Relaxed surfaces of Ti9O2N4 (P-3c1)

Miller indices refer to the conventional cell with roughly a = 5.2 Å, c = 14.5 Å. A slab's termination, or an adsorbate's site, needn't be the most stable one. Unless it was free, the lattice is the bulk crystal's, which may come from another functional.

A (0001) slab (8 N, 4 O and 18 Ti atoms), relaxed in r2SCAN with the first 12 atoms held:
30
Lattice="5.1696 0 0 -2.5848 4.477 0 0 0 28.9375" pbc="T T F"
N 0 2.985 11.96
N 2.585 1.492 12.147
Ti 0.845 1.544 13.242
Ti -1.67 2.973 13.242
Ti 0.825 4.437 13.242
O 0 0 14.382
N 0 2.985 14.556
Ti 1.713 0 15.657
Ti -0.857 1.484 15.657
Ti 1.728 2.993 15.657
N 2.585 1.492 16.757
O 0 0 16.932
N 0 2.985 7.585
Ti 0.831 1.519 8.451
Ti -1.685 2.998 8.451
Ti 0.854 4.437 8.451
N 2.585 1.492 9.56
O 0 0 9.739
Ti 1.755 0.048 10.852
Ti 4.251 1.496 10.852
Ti 1.749 2.933 10.852
Ti 3.398 0.04 18.086
Ti 0.92 1.515 18.086
Ti 3.436 2.923 18.086
N 0 2.985 19.193
N 2.585 1.492 19.365
Ti -0.809 1.472 20.406
Ti 1.715 3.041 20.406
Ti -0.906 4.442 20.406
O 0 0 21.356

A (11-23) slab with CO added as an adsorbate (1 C, 32 N, 17 O and 72 Ti atoms), relaxed in r2SCAN with the first 63 atoms held:
122
Lattice="8.9541 0 0 4.477 16.3657 0 0 0 23.7347" pbc="T T F"
O 8.928 4.231 6.267
N 5.918 15.14 6.338
N 7.394 9.639 6.466
O 4.442 0.821 7.006
N 2.965 6.248 6.998
N 10.428 11.704 6.98
N 7.447 0.951 7.102
Ti 8.831 2.505 7.084
N 5.971 6.382 7.09
Ti 4.411 7.681 7.141
Ti 7.395 7.855 7.116
O 4.459 11.874 7.07
Ti 5.859 13.423 7.149
Ti 5.949 2.238 7.192
Ti 3.003 2.328 7.225
Ti 10.564 7.775 7.207
Ti 11.831 13.149 7.18
Ti 9.042 13.236 7.196
Ti 4.471 15.91 7.345
Ti 1.488 4.869 7.407
Ti 4.473 4.944 7.423
Ti 7.469 4.959 7.364
Ti 8.993 10.341 7.385
Ti 2.959 10.351 7.428
Ti 5.935 10.45 7.36
Ti 7.428 15.764 7.405
Ti 10.438 15.822 7.439
N 1.476 2.93 8.277
O 8.958 8.403 8.311
N 7.462 13.847 8.262
O 4.476 3.067 8.378
N 2.998 8.521 8.403
N 10.44 13.992 8.394
Ti 1.476 1.124 9.271
Ti 4.476 1.082 9.296
Ti 7.456 1.119 9.288
Ti 2.997 6.539 9.287
Ti 8.919 6.539 9.304
Ti 6.024 6.565 9.293
Ti 4.507 12.02 9.325
Ti 7.407 12.049 9.291
Ti 10.483 12.017 9.294
N 7.456 5.036 9.418
N 5.988 10.483 9.392
O 4.471 15.966 9.42
N 1.479 5.191 9.512
O 8.93 10.624 9.488
N 7.427 16.104 9.517
Ti 8.989 3.675 9.633
Ti 5.991 3.63 9.712
Ti 2.927 3.667 9.669
Ti 4.496 9.098 9.658
Ti 7.487 9.095 9.715
Ti 10.427 9.098 9.681
Ti 11.938 14.522 9.707
Ti 6.009 14.553 9.661
Ti 8.901 14.571 9.65
N 5.973 1.697 10.573
O 8.935 1.844 10.644
O 4.496 7.173 10.591
N 11.948 12.614 10.581
N 7.458 7.32 10.662
N 5.96 12.769 10.653
Ti 4.439 5.337 11.543
Ti 7.442 5.386 11.517
Ti 5.983 10.87 11.504
Ti 7.485 16.287 11.546
Ti 10.417 16.291 11.514
Ti 1.557 5.344 11.564
Ti 9.004 10.844 11.593
Ti 4.468 16.307 11.558
N 3.001 3.804 11.701
N 10.48 9.294 11.716
Ti 11.893 10.845 11.65
N 5.975 3.983 11.816
O 4.464 9.426 11.812
O 8.969 14.751 11.756
N 11.929 14.921 11.82
Ti 1.481 2.48 11.946
Ti 4.52 2.474 11.929
Ti 7.408 2.459 11.941
Ti 5.966 7.88 11.917
Ti 8.967 7.904 11.928
Ti 4.434 13.365 11.92
Ti 3.013 7.888 11.993
Ti 7.42 13.347 11.972
Ti 10.508 13.335 11.962
N 1.481 0.516 12.819
O 4.477 0.622 12.917
O 9.004 5.939 12.892
N 3.002 6.015 12.911
N 7.41 11.412 12.873
N 10.465 11.555 13.052
Ti 7.459 9.564 13.707
Ti 8.961 4.078 13.782
Ti 3.001 4.159 13.808
Ti 10.333 9.561 13.779
Ti 11.959 14.997 13.838
Ti 6.013 15.066 13.805
Ti 5.994 4.059 13.853
Ti 4.581 9.566 13.91
Ti 8.91 15.063 13.862
Ti 2.874 1.251 14.021
Ti 7.442 6.771 13.992
Ti 6.025 1.177 14.133
Ti 9.023 1.353 14.092
N 7.461 2.639 14.147
Ti 10.524 6.791 14.123
N 5.981 8.073 14.076
O 8.833 8.159 14.079
Ti 8.86 12.147 14.061
Ti 12.109 12.089 14.141
Ti 5.973 12.258 14.148
O 4.509 13.668 14.098
N 1.519 2.782 14.23
Ti 4.451 6.669 14.209
N 7.491 13.706 14.269
C 3.126 8.214 14.537
N 10.505 15.761 14.789
O 4.566 4.857 14.878
N 4.644 11.101 14.953
O 10.961 8.366 15.308

A (11-23) slab (32 N, 16 O and 72 Ti atoms), relaxed in r2SCAN with the first 63 atoms held:
120
Lattice="8.9541 0 0 4.477 16.3657 0 0 0 23.7347" pbc="T T F"
O 8.928 4.231 6.267
N 5.918 15.14 6.338
N 7.394 9.639 6.466
O 4.442 0.821 7.006
N 2.965 6.248 6.998
N 10.428 11.704 6.98
N 7.447 0.951 7.102
Ti 8.831 2.505 7.084
N 5.971 6.382 7.09
Ti 4.411 7.681 7.141
Ti 7.395 7.855 7.116
O 4.459 11.874 7.07
Ti 5.859 13.423 7.149
Ti 5.949 2.238 7.192
Ti 3.003 2.328 7.225
Ti 10.564 7.775 7.207
Ti 11.831 13.149 7.18
Ti 9.042 13.236 7.196
Ti 4.471 15.91 7.345
Ti 1.488 4.869 7.407
Ti 4.473 4.944 7.423
Ti 7.469 4.959 7.364
Ti 8.993 10.341 7.385
Ti 2.959 10.351 7.428
Ti 5.935 10.45 7.36
Ti 7.428 15.764 7.405
Ti 10.438 15.822 7.439
N 1.476 2.93 8.277
O 8.958 8.403 8.311
N 7.462 13.847 8.262
O 4.476 3.067 8.378
N 2.998 8.521 8.403
N 10.44 13.992 8.394
Ti 1.476 1.124 9.271
Ti 4.476 1.082 9.296
Ti 7.456 1.119 9.288
Ti 2.997 6.539 9.287
Ti 8.919 6.539 9.304
Ti 6.024 6.565 9.293
Ti 4.507 12.02 9.325
Ti 7.407 12.049 9.291
Ti 10.483 12.017 9.294
N 7.456 5.036 9.418
N 5.988 10.483 9.392
O 4.471 15.966 9.42
N 1.479 5.191 9.512
O 8.93 10.624 9.488
N 7.427 16.104 9.517
Ti 8.989 3.675 9.633
Ti 5.991 3.63 9.712
Ti 2.927 3.667 9.669
Ti 4.496 9.098 9.658
Ti 7.487 9.095 9.715
Ti 10.427 9.098 9.681
Ti 11.938 14.522 9.707
Ti 6.009 14.553 9.661
Ti 8.901 14.571 9.65
N 5.973 1.697 10.573
O 8.935 1.844 10.644
O 4.496 7.173 10.591
N 11.948 12.614 10.581
N 7.458 7.32 10.662
N 5.96 12.769 10.653
Ti 7.444 5.381 11.515
Ti 5.99 10.861 11.518
Ti 7.482 16.286 11.549
Ti 10.415 16.288 11.514
Ti 4.441 5.349 11.61
Ti 1.553 5.359 11.565
Ti 8.996 10.839 11.584
Ti 11.898 10.838 11.633
Ti 4.464 16.302 11.561
N 2.998 3.835 11.722
N 10.476 9.293 11.695
N 5.972 3.982 11.814
O 4.468 9.409 11.789
O 8.966 14.749 11.758
N 11.926 14.917 11.823
Ti 1.481 2.482 11.946
Ti 4.512 2.482 11.928
Ti 7.404 2.453 11.944
Ti 2.993 7.889 11.934
Ti 5.98 7.89 11.93
Ti 8.946 7.927 11.941
Ti 4.434 13.357 11.922
Ti 7.416 13.341 11.976
Ti 10.505 13.327 11.962
N 1.478 0.506 12.82
O 4.473 0.622 12.914
O 8.953 5.948 12.859
N 7.435 11.399 12.88
N 3.004 6.104 12.952
N 10.454 11.548 13.018
Ti 7.473 9.546 13.734
Ti 10.347 9.571 13.72
Ti 8.954 4.075 13.795
Ti 2.984 4.151 13.828
Ti 4.584 9.588 13.846
Ti 6.006 15.047 13.803
Ti 11.957 14.981 13.839
Ti 5.963 4.074 13.868
Ti 8.902 15.052 13.861
Ti 2.868 1.244 14.021
Ti 10.442 6.694 14.024
Ti 7.433 6.756 14.015
Ti 6.012 1.175 14.136
Ti 9.013 1.341 14.086
N 7.451 2.639 14.141
N 5.944 8.063 14.116
Ti 8.865 12.145 14.068
Ti 5.959 12.222 14.143
O 4.498 13.633 14.098
N 1.509 2.772 14.233
Ti 4.521 6.543 14.223
O 8.96 8.157 14.216
Ti 12.078 12.052 14.15
N 7.486 13.688 14.266
N 10.507 15.763 14.781
O 4.515 4.804 14.969
N 4.624 11.06 14.955
